Relaxed structures from a DFT study of Si(CH3)3 adsorbed on Ni(111)

They can include metastable forms and reference structures, such as a clean host or a free molecule. Learned potentials proposed many of the starting structures, and made any amorphous part.

A slab (C3H9Ni64Si, net moment 39.1 μB), relaxed in rev-vdW-DF2 with the first 32 atoms held:
77
Lattice="9.8909 0 0 -4.9455 8.5658 0 0 0 22.5" pbc="T T F"
Ni 0 0 6
Ni 2.473 0 6
Ni 4.946 0 6
Ni 7.418 0 6
Ni -1.236 2.141 6
Ni 1.236 2.141 6
Ni 3.709 2.141 6
Ni 6.182 2.141 6
Ni -2.473 4.283 6
Ni 0 4.283 6
Ni 2.473 4.283 6
Ni 4.946 4.283 6
Ni -3.709 6.424 6
Ni -1.236 6.424 6
Ni 1.236 6.424 6
Ni 3.709 6.424 6
Ni 0 1.428 8.019
Ni 2.473 1.428 8.019
Ni 4.946 1.428 8.019
Ni 7.418 1.428 8.019
Ni -1.236 3.569 8.019
Ni 1.236 3.569 8.019
Ni 3.709 3.569 8.019
Ni 6.182 3.569 8.019
Ni -2.473 5.71 8.019
Ni 0 5.71 8.019
Ni 2.473 5.71 8.019
Ni 4.946 5.71 8.019
Ni -3.709 7.852 8.019
Ni -1.236 7.852 8.019
Ni 1.236 7.852 8.019
Ni 3.709 7.852 8.019
Ni 1.241 0.718 10.035
Ni 3.713 0.711 10.027
Ni 6.187 0.712 10.028
Ni 8.659 0.718 10.035
Ni 2.472 2.849 10.035
Ni 7.428 2.849 10.035
Ni 4.95 2.855 10.028
Ni -1.227 4.991 10.035
Ni 1.235 4.99 10.035
Ni 3.711 4.993 10.03
Ni 6.188 4.993 10.03
Ni -2.471 7.134 10.028
Ni 0.004 7.135 10.028
Ni 2.479 7.134 10.028
Ni 4.949 7.138 10.03
Ni 0.005 2.853 10.051
Ni 3.717 2.136 12.018
Ni 6.183 2.137 12.019
Ni 2.488 4.286 12.02
Ni 4.95 4.28 12.03
Ni 7.41 4.287 12.019
Ni -3.705 6.422 12.03
Ni -1.232 6.425 12.019
Ni 1.241 6.425 12.019
Ni 3.713 6.422 12.031
Ni -2.464 8.561 12.018
Ni 0.005 8.563 12.029
Ni 2.474 8.561 12.018
Ni 4.95 8.55 12.02
Ni -1.223 2.143 12.082
Ni 1.232 2.144 12.083
Ni 0.005 4.27 12.082
Si 0.01 2.845 14.181
H 1.584 0.911 14.741
H 8.338 0.903 14.743
H 7.438 2.444 14.736
H 2.474 2.458 14.739
H -0.886 5.173 14.736
H 0.898 5.175 14.74
C 1.513 1.982 14.981
C 8.402 1.975 14.982
C 0.006 4.578 14.98
H 1.351 2.076 16.072
H 8.561 2.073 16.072
H 0.003 4.392 16.071

A slab (C3H9Ni64Si, net moment 39.1 μB), relaxed in rev-vdW-DF2 with the first 32 atoms held:
77
Lattice="9.8909 0 0 -4.9455 8.5658 0 0 0 22.5" pbc="T T F"
Ni 0 0 6
Ni 2.473 0 6
Ni 4.946 0 6
Ni 7.418 0 6
Ni -1.236 2.141 6
Ni 1.236 2.141 6
Ni 3.709 2.141 6
Ni 6.182 2.141 6
Ni -2.473 4.283 6
Ni 0 4.283 6
Ni 2.473 4.283 6
Ni 4.946 4.283 6
Ni -3.709 6.424 6
Ni -1.236 6.424 6
Ni 1.236 6.424 6
Ni 3.709 6.424 6
Ni 0 1.428 8.019
Ni 2.473 1.428 8.019
Ni 4.946 1.428 8.019
Ni 7.418 1.428 8.019
Ni -1.236 3.569 8.019
Ni 1.236 3.569 8.019
Ni 3.709 3.569 8.019
Ni 6.182 3.569 8.019
Ni -2.473 5.71 8.019
Ni 0 5.71 8.019
Ni 2.473 5.71 8.019
Ni 4.946 5.71 8.019
Ni -3.709 7.852 8.019
Ni -1.236 7.852 8.019
Ni 1.236 7.852 8.019
Ni 3.709 7.852 8.019
Ni 1.241 0.714 10.028
Ni 3.718 0.708 10.035
Ni 8.653 0.708 10.035
Ni 4.955 2.85 10.035
Ni 7.417 2.849 10.035
Ni 0.001 2.852 10.03
Ni 2.479 2.852 10.03
Ni -1.23 4.993 10.028
Ni 1.24 4.997 10.03
Ni 3.711 4.993 10.028
Ni 6.186 4.994 10.028
Ni -2.468 7.136 10.028
Ni 0.004 7.143 10.035
Ni 2.477 7.142 10.035
Ni 4.949 7.136 10.027
Ni 6.186 0.711 10.051
Ni -1.221 2.145 12.02
Ni 1.24 2.139 12.03
Ni 3.701 2.146 12.019
Ni -2.468 4.284 12.019
Ni 0.004 4.281 12.031
Ni 2.477 4.281 12.03
Ni 4.95 4.284 12.019
Ni -3.704 6.422 12.028
Ni -1.235 6.42 12.019
Ni 1.241 6.409 12.02
Ni 3.717 6.42 12.018
Ni -4.938 8.561 12.018
Ni -2.471 8.562 12.019
Ni 4.959 0.002 12.084
Ni 7.413 0.003 12.084
Ni 6.186 2.128 12.084
Si 6.194 0.707 14.179
H 3.73 0.311 14.737
H 8.658 0.314 14.739
H 5.312 3.042 14.735
H 7.097 3.029 14.746
H -0.319 7.334 14.74
H 2.819 7.335 14.739
C 6.198 2.439 14.98
C -0.252 8.405 14.979
C 2.75 8.405 14.98
H 6.19 2.251 16.071
H -0.091 8.501 16.07
H 2.587 8.499 16.07

A slab (C3H9Ni64Si, net moment 39.1 μB), relaxed in rev-vdW-DF2 with the first 32 atoms held:
77
Lattice="9.8909 0 0 -4.9455 8.5658 0 0 0 22.5" pbc="T T F"
Ni 0 0 6
Ni 2.473 0 6
Ni 4.946 0 6
Ni 7.418 0 6
Ni -1.236 2.141 6
Ni 1.236 2.141 6
Ni 3.709 2.141 6
Ni 6.182 2.141 6
Ni -2.473 4.283 6
Ni 0 4.283 6
Ni 2.473 4.283 6
Ni 4.946 4.283 6
Ni -3.709 6.424 6
Ni -1.236 6.424 6
Ni 1.236 6.424 6
Ni 3.709 6.424 6
Ni 0 1.428 8.019
Ni 2.473 1.428 8.019
Ni 4.946 1.428 8.019
Ni 7.418 1.428 8.019
Ni -1.236 3.569 8.019
Ni 1.236 3.569 8.019
Ni 3.709 3.569 8.019
Ni 6.182 3.569 8.019
Ni -2.473 5.71 8.019
Ni 0 5.71 8.019
Ni 2.473 5.71 8.019
Ni 4.946 5.71 8.019
Ni -3.709 7.852 8.019
Ni -1.236 7.852 8.019
Ni 1.236 7.852 8.019
Ni 3.709 7.852 8.019
Ni 1.238 0.71 10.03
Ni 3.715 0.71 10.03
Ni 6.191 0.708 10.035
Ni 8.653 0.708 10.035
Ni 0.007 2.851 10.028
Ni 2.477 2.856 10.03
Ni 4.948 2.851 10.028
Ni 7.423 2.852 10.028
Ni -1.231 4.995 10.028
Ni 1.241 5.001 10.035
Ni 3.714 5 10.035
Ni 6.186 4.994 10.027
Ni -2.468 7.138 10.028
Ni 0.01 7.133 10.035
Ni 4.945 7.132 10.035
Ni 2.477 7.135 10.051
Ni 0.016 0.003 12.02
Ni 4.938 0.004 12.019
Ni -1.232 2.142 12.019
Ni 1.241 2.139 12.031
Ni 3.714 2.139 12.03
Ni 6.186 2.142 12.019
Ni -2.467 4.28 12.029
Ni 0.002 4.278 12.019
Ni 2.478 4.267 12.02
Ni 4.954 4.278 12.018
Ni -3.701 6.419 12.018
Ni -1.235 6.42 12.019
Ni -2.468 8.563 12.03
Ni 1.25 6.426 12.082
Ni 3.705 6.427 12.083
Ni 2.478 8.553 12.083
Si 2.486 7.128 14.181
H 6.548 0.896 14.736
H 8.333 0.886 14.742
H 0.913 5.194 14.741
H 4.051 5.186 14.74
H 0.022 6.74 14.737
H 4.949 6.729 14.738
C 7.437 0.295 14.981
C 0.984 6.265 14.981
C 3.985 6.257 14.981
H 7.432 0.109 16.072
H 1.144 6.36 16.072
H 3.824 6.352 16.072

A slab (C3H9Ni64Si, net moment 39.1 μB), relaxed in rev-vdW-DF2 with the first 32 atoms held:
77
Lattice="9.8909 0 0 -4.9455 8.5658 0 0 0 22.5" pbc="T T F"
Ni 0 0 6
Ni 2.473 0 6
Ni 4.946 0 6
Ni 7.418 0 6
Ni -1.236 2.141 6
Ni 1.236 2.141 6
Ni 3.709 2.141 6
Ni 6.182 2.141 6
Ni -2.473 4.283 6
Ni 0 4.283 6
Ni 2.473 4.283 6
Ni 4.946 4.283 6
Ni -3.709 6.424 6
Ni -1.236 6.424 6
Ni 1.236 6.424 6
Ni 3.709 6.424 6
Ni 0 1.428 8.019
Ni 2.473 1.428 8.019
Ni 4.946 1.428 8.019
Ni 7.418 1.428 8.019
Ni -1.236 3.569 8.019
Ni 1.236 3.569 8.019
Ni 3.709 3.569 8.019
Ni 6.182 3.569 8.019
Ni -2.473 5.71 8.019
Ni 0 5.71 8.019
Ni 2.473 5.71 8.019
Ni 4.946 5.71 8.019
Ni -3.709 7.852 8.019
Ni -1.236 7.852 8.019
Ni 1.236 7.852 8.019
Ni 3.709 7.852 8.019
Ni 1.241 0.721 10.038
Ni 3.713 0.711 10.028
Ni 6.186 0.711 10.031
Ni 8.66 0.712 10.028
Ni 0.007 2.854 10.041
Ni 2.474 2.854 10.041
Ni 4.95 2.853 10.027
Ni 7.423 2.854 10.028
Ni -1.225 4.99 10.037
Ni 1.241 4.991 10.041
Ni 3.705 4.989 10.037
Ni 6.186 4.996 10.028
Ni -2.47 7.135 10.028
Ni 0.004 7.135 10.028
Ni 2.477 7.135 10.028
Ni 4.95 7.136 10.028
Ni 3.725 2.132 12.021
Ni 6.187 2.138 12.03
Ni 8.649 2.133 12.021
Ni 4.954 4.279 12.019
Ni 7.418 4.28 12.019
Ni -3.705 6.422 12.028
Ni -1.234 6.426 12.019
Ni 1.241 6.434 12.021
Ni 3.715 6.426 12.019
Ni -2.465 8.56 12.019
Ni 0.006 8.563 12.03
Ni 2.477 8.563 12.03
Ni 4.947 8.56 12.019
Ni 1.241 2.144 12.081
Ni 0.01 4.277 12.078
Ni 2.473 4.278 12.081
Si 1.247 3.569 14.178
H 0.36 1.238 14.737
H 2.145 1.242 14.737
H -1.216 3.958 14.735
H 3.71 3.964 14.738
H -0.324 5.504 14.738
H 2.815 5.508 14.739
C 1.251 1.836 14.978
C -0.255 4.433 14.978
C 2.747 4.438 14.979
H 1.251 2.024 16.069
H -0.093 4.338 16.069
H 2.584 4.342 16.07

A slab (C3H9Ni64Si, net moment 39.1 μB), relaxed in rev-vdW-DF2 with the first 32 atoms held:
77
Lattice="9.8909 0 0 -4.9455 8.5658 0 0 0 22.5" pbc="T T F"
Ni 0 0 6
Ni 2.473 0 6
Ni 4.946 0 6
Ni 7.418 0 6
Ni -1.236 2.141 6
Ni 1.236 2.141 6
Ni 3.709 2.141 6
Ni 6.182 2.141 6
Ni -2.473 4.283 6
Ni 0 4.283 6
Ni 2.473 4.283 6
Ni 4.946 4.283 6
Ni -3.709 6.424 6
Ni -1.236 6.424 6
Ni 1.236 6.424 6
Ni 3.709 6.424 6
Ni 0 1.428 8.019
Ni 2.473 1.428 8.019
Ni 4.946 1.428 8.019
Ni 7.418 1.428 8.019
Ni -1.236 3.569 8.019
Ni 1.236 3.569 8.019
Ni 3.709 3.569 8.019
Ni 6.182 3.569 8.019
Ni -2.473 5.71 8.019
Ni 0 5.71 8.019
Ni 2.473 5.71 8.019
Ni 4.946 5.71 8.019
Ni -3.709 7.852 8.019
Ni -1.236 7.852 8.019
Ni 1.236 7.852 8.019
Ni 3.709 7.852 8.019
Ni 3.708 0.708 10.034
Ni 6.186 0.714 10.028
Ni 8.664 0.708 10.035
Ni 0.01 2.85 10.035
Ni 2.472 2.849 10.035
Ni 4.947 2.852 10.03
Ni 7.424 2.852 10.03
Ni -1.234 4.993 10.028
Ni 1.241 4.993 10.028
Ni 3.716 4.993 10.028
Ni 6.186 4.997 10.03
Ni -2.468 7.142 10.035
Ni 0.004 7.136 10.027
Ni 2.478 7.136 10.028
Ni 4.95 7.142 10.035
Ni 1.241 0.711 10.051
Ni 3.725 2.145 12.02
Ni 6.186 2.139 12.03
Ni 8.647 2.146 12.019
Ni -2.468 4.28 12.03
Ni 0.005 4.283 12.019
Ni 2.478 4.283 12.019
Ni 4.95 4.28 12.031
Ni -1.228 6.42 12.018
Ni 1.242 6.421 12.028
Ni 3.711 6.42 12.019
Ni 6.187 6.409 12.02
Ni 0.008 8.561 12.018
Ni 2.475 8.561 12.019
Ni 0.014 0.002 12.082
Ni 2.469 0.002 12.083
Ni 1.242 2.128 12.082
Si 1.258 0.703 14.181
H 3.721 0.318 14.74
H 8.685 0.299 14.734
H 0.363 3.032 14.736
H 2.148 3.032 14.741
H -2.112 7.335 14.739
H 4.643 7.326 14.744
C 1.255 2.437 14.98
C -2.185 8.406 14.981
C 4.704 8.398 14.98
H 1.252 2.25 16.071
H -2.348 8.498 16.072
H 4.862 8.498 16.071
